Relaxed structures: Fm-3m Pt(111) on P63/mmc Co(10-11)

5 cells of Pt(111) on 3 of Co(10-11), with [1-21] along [2-1-1-3]; the film is strained by +4.0% and −3.8% in the plane and −0.1% along its normal. The learned potential PET-MAD placed the film on the substrate, for up to three pairs of terminations. DFT then relaxed up to 6 Å on each side of the interface, with the rest of the substrate held and the rest of the film rigid, and the same atoms of each slab alone.

The interface (Co42Pt30), relaxed in r2SCAN+rVV10:
72
Lattice="1.2331 4.5369 0 -7.3988 0 0 0 0 38.4" pbc="T T F"
Co -6.166 3.588 6.723
Co -3.699 3.588 6.723
Co -1.233 3.588 6.723
Co -4.933 1.488 7.037
Co -2.466 1.488 7.037
Co 0 1.488 7.037
Co -6.166 0.057 8.608
Co -3.699 0.057 8.608
Co -1.233 0.057 8.608
Co -6.166 2.493 8.922
Co -3.699 2.493 8.922
Co -1.233 2.493 8.922
Co -4.933 1.062 10.492
Co -2.466 1.062 10.492
Co 0 1.062 10.492
Co -4.933 3.499 10.806
Co -2.466 3.499 10.806
Co 0 3.499 10.806
Co -6.166 2.068 12.376
Co -3.699 2.068 12.376
Co -1.233 2.068 12.376
Co -6.166 4.504 12.69
Co -3.699 4.504 12.69
Co -1.233 4.504 12.69
Co -4.917 3.085 14.243
Co -2.454 3.077 14.268
Co 0.003 3.077 14.254
Co -1.234 0.947 14.587
Co -6.16 0.96 14.575
Co -3.685 0.956 14.569
Co -6.136 4.058 16.12
Co -3.665 4.093 16.153
Co -1.22 4.057 16.188
Co -4.911 1.965 16.419
Co 0.005 1.963 16.447
Co -2.466 1.941 16.467
Co -1.156 0.539 17.978
Co -6.108 0.64 18.005
Co -3.665 0.569 18.155
Co -6.204 2.994 18.324
Co -3.811 3.015 18.261
Co -1.314 2.959 18.36
Pt -4.803 1.746 20.236
Pt -2.083 0.899 20.259
Pt -5.555 4.477 20.318
Pt -2.79 3.611 20.405
Pt -0.075 2.636 20.466
Pt -5.166 0.222 22.63
Pt -3.182 2.025 22.626
Pt -0.475 1.095 22.662
Pt -5.869 2.911 22.668
Pt -1.206 3.848 22.668
Pt -3.578 0.465 24.89
Pt -6.285 1.361 24.912
Pt -1.605 2.275 24.905
Pt -4.311 3.183 24.906
Pt 0.372 4.087 24.911
Pt -2.018 0.729 27.138
Pt -4.731 1.636 27.138
Pt -0.045 2.544 27.138
Pt -2.758 3.451 27.138
Pt -5.471 4.359 27.138
Pt -5.138 0.101 29.377
Pt -0.452 1.009 29.377
Pt -3.165 1.916 29.377
Pt -5.878 2.823 29.377
Pt -1.192 3.731 29.377
Pt -3.578 0.387 31.658
Pt -6.29 1.294 31.658
Pt -1.605 2.202 31.658
Pt -4.317 3.109 31.658
Pt 0.369 4.017 31.658

The slab of P63/mmc Co(10-11) alone (Co42), relaxed in r2SCAN+rVV10:
42
Lattice="1.2331 4.5369 0 -7.3988 0 0 0 0 25.6" pbc="T T F"
Co -6.166 3.588 6.99
Co -3.699 3.588 6.99
Co -1.233 3.588 6.99
Co -4.933 1.488 7.304
Co -2.466 1.488 7.304
Co 0 1.488 7.304
Co -6.166 0.057 8.874
Co -3.699 0.057 8.874
Co -1.233 0.057 8.874
Co -6.166 2.493 9.188
Co -3.699 2.493 9.188
Co -1.233 2.493 9.188
Co -4.933 1.062 10.759
Co -2.466 1.062 10.759
Co 0 1.062 10.759
Co -4.933 3.499 11.073
Co -2.466 3.499 11.073
Co 0 3.499 11.073
Co -6.166 2.068 12.643
Co -3.699 2.068 12.643
Co -1.233 2.068 12.643
Co -6.166 4.504 12.957
Co -3.699 4.504 12.957
Co -1.233 4.504 12.957
Co -4.932 3.091 14.523
Co -2.465 3.091 14.523
Co 0.001 3.091 14.523
Co -6.171 0.956 14.847
Co -3.705 0.956 14.847
Co -1.238 0.956 14.847
Co -6.166 4.087 16.429
Co -3.7 4.087 16.429
Co -1.234 4.087 16.429
Co -4.94 1.963 16.722
Co -2.474 1.963 16.722
Co -0.007 1.963 16.722
Co -6.169 0.604 18.296
Co -3.703 0.604 18.296
Co -1.237 0.604 18.296
Co -6.163 2.963 18.584
Co -3.697 2.963 18.584
Co -1.23 2.963 18.584

The strained slab of Fm-3m Pt(111) alone (Pt30), relaxed in r2SCAN+rVV10:
30
Lattice="1.2331 4.5369 0 -7.3988 0 0 0 0 25.6" pbc="T T F"
Pt -2.053 0.894 7.215
Pt -4.766 1.801 7.215
Pt -0.08 2.708 7.215
Pt -2.792 3.616 7.215
Pt -5.506 4.523 7.215
Pt -5.141 0.233 9.481
Pt -0.456 1.141 9.481
Pt -3.169 2.048 9.481
Pt -5.881 2.955 9.481
Pt -1.195 3.863 9.481
Pt -3.558 0.473 11.702
Pt -6.271 1.38 11.702
Pt -1.585 2.288 11.702
Pt -4.298 3.195 11.702
Pt 0.388 4.102 11.702
Pt -1.987 0.725 13.919
Pt -4.7 1.632 13.919
Pt -0.014 2.54 13.919
Pt -2.727 3.447 13.919
Pt -5.44 4.354 13.919
Pt -5.106 0.097 16.158
Pt -0.421 1.005 16.158
Pt -3.133 1.912 16.158
Pt -5.846 2.819 16.158
Pt -1.16 3.727 16.158
Pt -3.546 0.383 18.439
Pt -6.259 1.29 18.439
Pt -1.573 2.198 18.439
Pt -4.286 3.105 18.439
Pt 0.4 4.013 18.439
